Relaxed structures: P31c Si3N4(10-10) on Pm-3m SrTiO3(110)

1 cell of Si3N4(10-10) on 2 of SrTiO3(110), with [0001] along [1-10]; the film is strained by +0.8% and −1.7% in the plane and +0.3% along its normal. The learned potential PET-MAD placed the film on the substrate, for up to three pairs of terminations. DFT then relaxed up to 6 Å on each side of the interface, with the rest of the substrate held and the rest of the film rigid, and the same atoms of each slab alone.

The strained slab of P31c Si3N4(10-10) alone (48 N and 36 Si atoms), relaxed in r2SCAN+rVV10:
84
Lattice="0 5.5182 0 -7.804 0 0 0 0 33.6" pbc="T T F"
N -3.687 1.002 6.545
N -0.884 1.589 6.716
Si -2.192 0.809 7.245
N -6.023 2.857 7.15
Si -4.649 1.937 7.441
Si -7.433 1.833 7.751
Si -6.409 4.197 8.407
N -7.207 0.245 8.647
N -2.214 5.465 8.779
N -7.593 3.078 8.959
N -4.434 1.611 9.108
N -4.906 4.306 9.307
Si -3.775 0.078 9.574
Si -0.78 0.064 9.83
Si -4.757 2.842 10.244
Si -7.752 2.839 10.609
N -1.028 1.525 10.817
N -0.559 4.384 11.108
N -6.143 2.556 11.212
N -3.414 0.273 11.259
N -3.463 3.039 11.355
Si -2.497 1.663 11.722
Si -3.536 4.465 12.327
Si -5.901 2.87 12.881
Si -0.584 4.503 12.85
N -5.079 4.385 13.125
N -2.212 1.741 13.436
N -7.545 3.1 13.407
N -2.214 4.499 13.435
N -7.544 0.342 13.461
N -5.077 1.624 13.749
Si -5.902 0.112 13.995
Si -0.582 1.745 14.022
Si -3.541 1.738 14.551
Si -2.52 4.498 15.139
N -3.475 0.338 15.556
N -3.432 3.1 15.579
N -6.112 5.3 15.679
N -0.512 1.622 15.751
N -1.051 4.382 16.058
Si -7.686 0.108 16.329
Si -4.758 0.107 16.706
Si -0.86 2.868 16.895
Si -3.784 2.866 17.266
N -4.954 1.623 17.54
N -4.412 4.379 17.849
N -2.213 2.54 17.923
N -7.332 0.341 18.016
N -7.377 3.096 18.042
Si -6.422 1.739 18.458
Si -7.446 4.497 19.045
Si -1.999 2.87 19.607
Si -4.486 4.503 19.576
N -1.177 4.385 19.852
N -3.643 3.1 20.133
N -3.642 0.342 20.187
N -6.114 1.741 20.162
N -6.116 4.499 20.161
N -1.175 1.624 20.475
Si -2 0.112 20.721
Si -4.484 1.745 20.748
Si -7.443 1.738 21.277
Si -6.397 4.446 21.873
N -7.362 0.304 22.239
N -7.321 3.061 22.337
N -2.239 5.312 22.385
N -4.456 1.635 22.488
N -4.93 4.298 22.775
Si -3.849 0.091 22.988
Si -0.85 0.102 23.348
Si -4.682 2.84 23.765
Si -7.68 2.857 24.023
N -1.014 1.568 24.273
N -0.526 4.395 24.485
N -3.684 0.328 24.635
N -6.117 2.713 24.808
N -3.305 3.022 24.945
Si -2.508 1.456 25.179
Si -3.535 4.607 25.849
Si -0.75 4.703 26.152
Si -6.106 3.56 26.354
N -2.12 0.113 26.454
N -4.809 4.38 26.862
N -7.61 3.749 27.047

The interface (48 N, 42 O, 36 Si, 14 Sr and 14 Ti atoms), relaxed in r2SCAN+rVV10:
154
Lattice="0 5.5182 0 -7.804 0 0 0 0 53.76" pbc="T T F"
O -5.85 4.438 7.355
O -1.948 4.438 7.355
O -7.802 2.602 8.261
O -3.9 2.602 8.261
Sr -7.802 0.075 8.437
Sr -3.901 0.075 8.437
Ti -5.852 3.034 8.384
Ti -1.95 3.034 8.384
O -5.852 1.203 9.674
O -1.95 1.203 9.674
O -5.854 3.964 9.934
O -1.952 3.964 9.934
Ti -5.851 0.065 11.161
Ti -1.949 0.065 11.161
Sr -7.803 2.793 11.207
Sr -3.901 2.793 11.207
O -3.902 5.502 11.169
O 0 5.502 11.169
O -5.853 1.38 12.554
O -1.951 1.38 12.554
O -5.853 4.139 12.554
O -1.951 4.139 12.554
Sr -3.902 0 13.934
Sr 0 0 13.934
Ti -5.853 2.759 13.934
O -3.902 2.759 13.934
Ti -1.951 2.759 13.934
O 0 2.759 13.934
O -5.853 1.38 15.313
O -1.951 1.38 15.313
O -5.853 4.139 15.313
O -1.951 4.139 15.313
Ti -5.853 0 16.693
O -3.902 0 16.693
Ti -1.951 0 16.693
O 0 0 16.693
Sr -3.902 2.759 16.693
Sr 0 2.759 16.693
O -5.853 1.38 18.072
O -1.951 1.38 18.072
O -5.853 4.139 18.072
O -1.951 4.139 18.072
Sr -3.902 0 19.452
Sr 0 0 19.452
Ti -5.853 2.759 19.452
O -3.902 2.759 19.452
Ti -1.951 2.759 19.452
O 0 2.759 19.452
O -1.898 4.255 20.706
O -5.898 4.127 20.795
O -5.869 1.378 20.887
O -1.957 1.471 20.942
Sr -7.726 2.773 22.13
O -3.898 5.443 22.08
Ti -1.968 0.005 22.163
Sr -4.017 2.717 22.198
Ti -5.784 0.007 22.289
O -0.033 0.028 22.289
O -1.99 3.807 23.246
O -5.88 3.931 23.466
O -2.111 1.118 23.817
O -5.715 1.151 23.754
Ti -1.992 2.803 24.691
Sr -7.728 0.115 24.826
O -0.055 2.605 24.869
O -3.897 2.731 25.13
Ti -5.885 3.004 25.108
Sr -4.057 0.22 25.662
O -1.865 4.518 25.744
O -6.016 4.419 26.054
Si -1.642 4.192 27.29
N -6.285 1.77 27.587
N -1.302 2.524 27.599
N -3.223 4.023 28.027
N -0.714 5.384 28.003
Si -0.031 1.482 28.083
N -3.772 1.195 28.287
Si -2.741 2.469 28.601
Si -5.401 1.464 29.024
Si -3.624 5.226 29.147
Si -0.723 5.275 29.738
N -5.212 5.364 29.784
N -7.745 1.279 29.887
N -2.321 2.515 30.275
N -5.1 2.662 30.331
N -7.661 3.943 30.288
N -2.338 5.253 30.304
Si -5.99 4.137 30.705
Si -0.682 2.522 30.799
Si -3.671 2.498 31.328
Si -2.658 5.246 31.968
N -3.577 1.131 32.37
N -3.59 3.874 32.367
N -6.214 4.401 32.428
N -0.591 2.575 32.526
N -1.163 5.355 32.841
Si -7.798 4.111 33.112
Si -4.87 4.112 33.489
Si -0.972 1.351 33.678
Si -3.896 1.353 34.05
N -5.066 2.596 34.323
N -4.524 5.358 34.632
N -2.325 1.679 34.706
N -7.49 1.123 34.825
N -7.444 3.878 34.799
Si -6.535 2.48 35.241
Si -7.558 5.24 35.829
Si -2.111 1.349 36.39
Si -4.598 5.234 36.36
N -1.289 5.352 36.635
N -3.755 1.119 36.917
N -6.226 2.478 36.945
N -6.229 5.238 36.944
N -3.755 3.877 36.97
N -1.288 2.595 37.258
Si -4.597 2.474 37.531
Si -2.113 4.107 37.504
Si -7.555 2.481 38.06
Si -6.535 5.239 38.649
N -7.446 1.119 39.088
N -7.489 3.881 39.065
N -2.322 4.437 39.189
N -4.527 2.597 39.261
N -5.065 5.355 39.567
Si -3.896 4.111 39.839
Si -0.968 4.112 40.215
Si -4.874 1.351 40.404
Si -7.798 1.353 40.776
N -1.164 2.596 41.049
N -6.227 1.679 41.433
N -0.622 5.358 41.358
N -3.58 1.119 41.499
N -3.568 3.891 41.516
Si -2.661 2.487 41.922
Si -3.668 5.268 42.535
Si -0.71 5.283 43.074
Si -5.999 1.383 43.162
N -5.115 5.417 43.47
N -7.676 1.179 43.596
N -2.369 2.472 43.603
N -2.34 5.292 43.614
N -0.003 4.016 43.945
Si -0.745 2.522 44.106
N -5.227 2.592 44.106
Si -3.658 2.473 44.772
Si -5.364 4.264 44.809
Si -2.744 5.2 45.289
N -3.776 3.964 45.557
Si -7.763 4.283 45.754
N -3.191 1.267 45.912
N -0.675 2.658 45.917
N -6.272 4.74 46.103
N -1.264 5.283 46.256
Si -1.583 1.399 46.418

The strained slab of P31c Si3N4(10-10) alone (48 N and 36 Si atoms), relaxed in r2SCAN+rVV10:
84
Lattice="0 5.5182 0 -7.804 0 0 0 0 32" pbc="T T F"
Si -1.575 4.142 6.521
N -1.26 2.514 6.678
N -6.272 1.957 6.811
N -3.186 4.011 7.028
N -0.671 5.402 7.006
Si -7.766 1.502 7.178
N -3.776 1.192 7.372
Si -2.742 2.427 7.644
Si -5.367 1.492 8.114
Si -3.658 5.219 8.161
N -5.231 5.343 8.825
Si -0.754 5.263 8.822
N -0.011 1.246 8.98
N -2.343 2.526 9.324
N -7.684 3.928 9.337
N -2.377 5.223 9.339
N -5.11 2.656 9.439
Si -6.006 4.129 9.76
Si -0.713 2.514 9.865
Si -3.678 2.505 10.399
Si -2.674 5.244 11.018
N -3.58 1.131 11.426
N -3.591 3.875 11.44
N -6.229 4.405 11.482
N -0.612 2.58 11.585
N -1.177 5.357 11.896
Si -0.008 4.113 12.168
Si -4.884 4.114 12.544
Si -0.986 1.353 12.733
Si -3.91 1.355 13.105
N -5.08 2.598 13.379
N -4.538 5.36 13.688
N -2.339 1.68 13.762
N -7.503 1.125 13.88
N -7.458 3.88 13.854
Si -6.549 2.482 14.296
Si -7.572 5.242 14.884
Si -2.125 1.351 15.445
Si -4.612 5.236 15.415
N -1.303 5.354 15.69
N -3.769 1.121 15.972
N -6.24 2.48 16
N -3.768 3.879 16.026
N -6.243 5.24 15.999
N -1.302 2.597 16.314
Si -4.611 2.476 16.587
Si -2.127 4.109 16.56
Si -7.569 2.483 17.116
Si -6.549 5.241 17.704
N -7.46 1.121 18.143
N -7.503 3.883 18.121
N -2.336 4.439 18.244
N -4.541 2.599 18.316
N -5.079 5.357 18.622
Si -3.91 4.113 18.894
Si -0.982 4.114 19.27
Si -4.888 1.353 19.46
Si -0.008 1.355 19.831
N -1.178 2.598 20.105
N -0.636 5.36 20.414
N -6.241 1.68 20.488
N -3.594 1.121 20.555
N -3.582 3.893 20.572
Si -2.675 2.489 20.978
Si -3.682 5.27 21.59
Si -0.724 5.285 22.129
Si -6.013 1.385 22.218
N -5.128 5.419 22.525
N -7.69 1.181 22.651
N -2.383 2.474 22.658
N -2.354 5.294 22.669
N -0.017 4.018 23
Si -0.758 2.524 23.161
N -5.241 2.594 23.161
Si -3.672 2.475 23.827
Si -5.378 4.266 23.864
Si -2.758 5.202 24.345
N -3.79 3.966 24.612
Si -7.777 4.285 24.809
N -3.205 1.269 24.967
N -0.689 2.659 24.973
N -6.286 4.742 25.159
N -1.278 5.285 25.312
Si -1.597 1.401 25.474
